Relaxed structures: Fm-3m BaF2(110) on I41/amd HfSiO4(100)

3 cells of BaF2(110) on 2 of HfSiO4(100), with [001] along [001]; the film is strained by +0.4% and −3.1% in the plane and +1.4% along its normal. The learned potential PET-MAD placed the film on the substrate, for up to three pairs of terminations. DFT then relaxed up to 6 Å on each side of the interface, with the rest of the substrate held and the rest of the film rigid, and the same atoms of each slab alone.

The interface (27 Ba, 54 F, 24 Hf, 96 O and 24 Si atoms), relaxed in r2SCAN+rVV10:
225
Lattice="5.9625 0 0 0 13.114 0 0 0 51.84" pbc="T T F"
O 5.711 0 6.753
O 4.722 3.277 6.753
O 5.711 6.557 6.753
O 4.722 9.834 6.753
O 3.362 1.182 7.806
O 1.109 2.094 7.804
Si 5.926 3.277 7.809
O 1.108 4.462 7.804
O 3.361 5.371 7.804
Si 4.507 6.555 7.81
O 3.362 7.739 7.806
O 1.109 8.651 7.804
Si 5.926 9.834 7.809
O 1.108 11.019 7.804
O 3.361 11.928 7.804
Si 4.507 13.112 7.81
Hf 1.419 -0.001 7.987
Hf 3.05 3.277 7.987
Hf 1.419 6.556 7.987
Hf 3.05 9.835 7.987
O 4.947 3.279 9.159
O 5.487 6.555 9.158
O 4.947 9.836 9.159
O 5.487 13.112 9.158
O 2.587 3.279 10.006
O 1.883 6.555 10.007
O 2.587 9.836 10.006
O 1.883 13.112 10.007
Si 2.972 -0.001 11.218
Hf 5.941 0 11.21
O 4.043 1.214 11.221
O 0.427 2.063 11.222
Si 1.5 3.277 11.219
Hf 4.493 3.279 11.21
O 0.428 4.492 11.223
O 4.044 5.342 11.221
Si 2.972 6.556 11.218
Hf 5.941 6.557 11.21
O 4.043 7.771 11.221
O 0.427 8.62 11.222
Si 1.5 9.834 11.219
Hf 4.493 9.836 11.21
O 0.428 11.049 11.223
O 4.044 11.899 11.221
O 1.904 0 12.433
O 2.567 3.279 12.433
O 1.904 6.557 12.433
O 2.567 9.835 12.433
O 5.549 0 13.285
O 4.886 3.279 13.285
O 5.549 6.557 13.285
O 4.886 9.835 13.285
Hf 1.491 0 14.498
Si 4.472 0 14.498
O 3.395 1.213 14.498
O 1.077 2.065 14.498
Si 0 3.279 14.498
Hf 2.981 3.279 14.498
O 1.077 4.492 14.498
O 3.395 5.344 14.498
Hf 1.491 6.557 14.498
Si 4.472 6.557 14.498
O 3.395 7.77 14.498
O 1.077 8.622 14.498
Si 0 9.835 14.498
Hf 2.981 9.835 14.498
O 1.077 11.049 14.498
O 3.395 11.901 14.498
O 5.549 0 15.712
O 4.886 3.279 15.712
O 5.549 6.557 15.712
O 4.886 9.835 15.712
O 1.904 0 16.564
O 2.567 3.279 16.564
O 1.904 6.557 16.564
O 2.567 9.835 16.564
Hf 0 0 17.777
Si 2.981 0 17.777
O 4.058 1.213 17.777
O 0.414 2.065 17.777
Si 1.491 3.279 17.777
Hf 4.472 3.279 17.777
O 0.414 4.492 17.777
O 4.058 5.344 17.777
Hf 0 6.557 17.777
Si 2.981 6.557 17.777
O 4.058 7.77 17.777
O 0.414 8.622 17.777
Si 1.491 9.835 17.777
Hf 4.472 9.835 17.777
O 0.414 11.049 17.777
O 4.058 11.901 17.777
O 1.904 0 18.99
O 2.567 3.279 18.99
O 1.904 6.557 18.99
O 2.567 9.835 18.99
O 5.549 0 19.842
O 4.886 3.279 19.842
O 5.549 6.557 19.842
O 4.886 9.835 19.842
O 1.069 2.066 21.043
Hf 2.992 3.264 21.035
O 1.062 4.509 21.04
O 3.399 5.35 21.037
Hf 1.505 6.559 21.027
Si 4.457 6.566 21.026
O 3.394 7.78 21.035
Hf 1.486 0 21.076
O 3.404 1.204 21.06
Si 0.001 3.283 21.052
O 1.057 8.618 21.075
Hf 2.959 9.848 21.08
Si 5.937 9.832 21.082
O 1.062 11.039 21.083
O 3.4 11.894 21.066
Si 4.486 13.106 21.079
O 4.881 3.295 22.259
O 5.533 6.589 22.252
O 4.859 9.817 22.305
O 5.545 13.093 22.308
O 2.546 3.294 23.038
O 1.953 6.583 23.091
O 1.919 13.098 23.126
O 2.545 9.809 23.18
O 0.401 4.513 24.23
Hf 0.006 6.55 24.21
O 0.406 2.081 24.298
Si 1.483 3.294 24.267
Hf 4.452 3.271 24.325
Si 2.95 0.03 24.374
O 4.062 1.215 24.35
O 4.072 5.38 24.427
Si 2.913 6.533 24.404
O 0.365 8.617 24.364
Si 1.469 9.828 24.417
Hf 4.429 9.847 24.415
O 0.378 11.041 24.414
Hf 0.02 0.02 24.452
O 4.014 11.899 24.481
O 4.04 7.727 24.6
O 2.585 3.329 25.42
O 1.727 6.535 25.517
O 1.882 0.068 25.583
O 2.522 9.804 25.637
F 5.072 3.374 26.302
F 5.383 0.032 26.441
F 4.938 9.757 26.473
Ba 3.033 7.748 27.542
Ba 3.197 11.819 27.51
Ba 2.981 3.016 27.814
F 2.576 5.399 28.432
F 3.321 0.843 28.93
F 2.8 9.754 28.925
F 4.672 7.482 29.5
F 1.457 11.965 29.562
Ba 5.939 0.92 29.692
F 4.643 3.257 29.747
Ba 0.189 5.342 29.744
F 1.504 7.534 29.703
Ba 0.154 9.718 29.699
F 4.672 11.783 29.706
F 1.419 3.078 29.84
Ba 3.103 7.545 31.813
F 4.612 9.686 31.843
Ba 3.047 11.889 31.766
F 1.528 0.935 31.857
F 4.568 0.944 31.882
Ba 3.076 3.119 31.885
F 1.606 5.347 31.884
F 4.6 5.362 31.857
F 1.564 9.706 31.873
Ba 0.095 0.96 34.065
F 1.593 3.147 34.066
F 4.559 3.145 34.065
Ba 0.095 5.331 34.065
F 1.593 7.518 34.066
F 4.559 7.516 34.065
Ba 0.095 9.703 34.065
F 1.593 11.889 34.066
F 4.559 11.887 34.065
F 1.578 0.959 36.272
F 4.574 0.961 36.273
Ba 3.076 3.146 36.272
F 1.578 5.33 36.272
F 4.574 5.332 36.273
Ba 3.076 7.517 36.272
F 1.578 9.702 36.272
F 4.574 9.704 36.273
Ba 3.076 11.888 36.272
Ba 0.095 0.96 38.479
F 1.593 3.147 38.479
F 4.559 3.145 38.479
Ba 0.095 5.331 38.479
F 1.593 7.518 38.479
F 4.559 7.516 38.479
Ba 0.095 9.703 38.479
F 1.593 11.889 38.479
F 4.559 11.887 38.479
F 1.576 0.958 40.704
F 4.58 0.958 40.705
Ba 3.077 3.144 40.677
F 1.576 5.329 40.704
F 4.58 5.33 40.705
Ba 3.077 7.516 40.677
F 1.576 9.7 40.704
F 4.58 9.701 40.705
Ba 3.077 11.887 40.677
F 1.606 3.142 42.903
F 4.548 3.142 42.902
F 1.606 7.513 42.903
F 4.548 7.513 42.902
F 1.606 11.885 42.903
F 4.548 11.885 42.902
Ba 0.096 0.956 42.964
Ba 0.096 5.327 42.964
Ba 0.096 9.699 42.964
Ba 3.077 3.139 44.991
Ba 3.077 7.51 44.991
Ba 3.077 11.881 44.991
F 1.675 0.952 45.063
F 4.481 0.953 45.064
F 1.675 5.323 45.063
F 4.481 5.325 45.064
F 1.675 9.695 45.063
F 4.481 9.696 45.064

The strained slab of Fm-3m BaF2(110) alone (27 Ba and 54 F atoms), relaxed in r2SCAN+rVV10:
81
Lattice="5.9625 0 0 0 13.114 0 0 0 30.72" pbc="T T F"
F 1.662 0.957 6.582
F 4.49 0.957 6.579
Ba 3.074 3.143 6.635
F 1.661 5.329 6.581
F 4.489 5.328 6.58
Ba 3.075 7.515 6.635
F 1.66 9.699 6.58
F 4.49 9.7 6.58
Ba 3.075 11.886 6.635
Ba 0.092 0.959 8.677
F 1.604 3.144 8.733
F 4.544 3.144 8.733
Ba 0.093 5.33 8.677
F 1.605 7.516 8.733
F 4.545 7.516 8.733
Ba 0.093 9.701 8.677
F 1.604 11.887 8.733
F 4.544 11.887 8.734
F 1.573 0.961 10.936
F 4.575 0.961 10.936
F 1.573 5.332 10.936
F 4.575 5.332 10.935
F 1.573 9.703 10.936
F 4.575 9.703 10.935
Ba 3.074 3.146 10.959
Ba 3.074 7.518 10.959
Ba 3.074 11.889 10.959
Ba 0.092 0.963 13.155
F 1.59 3.149 13.155
F 4.557 3.147 13.154
Ba 0.092 5.334 13.155
F 1.59 7.52 13.155
F 4.557 7.519 13.154
Ba 0.092 9.705 13.155
F 1.59 11.892 13.155
F 4.557 11.89 13.154
F 1.575 0.962 15.361
F 4.571 0.964 15.362
Ba 3.074 3.148 15.361
F 1.575 5.333 15.361
F 4.571 5.335 15.362
Ba 3.074 7.52 15.361
F 1.575 9.704 15.361
F 4.571 9.706 15.362
Ba 3.074 11.891 15.361
Ba 0.092 0.963 17.568
F 1.59 3.149 17.569
F 4.557 3.147 17.568
Ba 0.092 5.334 17.568
F 1.59 7.52 17.569
F 4.557 7.519 17.568
Ba 0.092 9.705 17.568
F 1.59 11.892 17.569
F 4.557 11.89 17.568
F 1.573 0.96 19.793
F 4.578 0.961 19.794
Ba 3.074 3.147 19.766
F 1.573 5.331 19.793
F 4.578 5.332 19.794
Ba 3.074 7.518 19.766
F 1.573 9.703 19.793
F 4.578 9.704 19.794
Ba 3.074 11.89 19.766
F 1.603 3.145 21.992
F 4.546 3.144 21.991
F 1.603 7.516 21.992
F 4.546 7.516 21.991
F 1.603 11.887 21.992
F 4.546 11.887 21.991
Ba 0.093 0.959 22.053
Ba 0.093 5.33 22.053
Ba 0.093 9.701 22.053
Ba 3.074 3.141 24.081
Ba 3.074 7.512 24.081
Ba 3.074 11.884 24.081
F 1.672 0.955 24.153
F 4.478 0.956 24.153
F 1.672 5.326 24.153
F 4.478 5.327 24.153
F 1.672 9.697 24.153
F 4.478 9.699 24.153
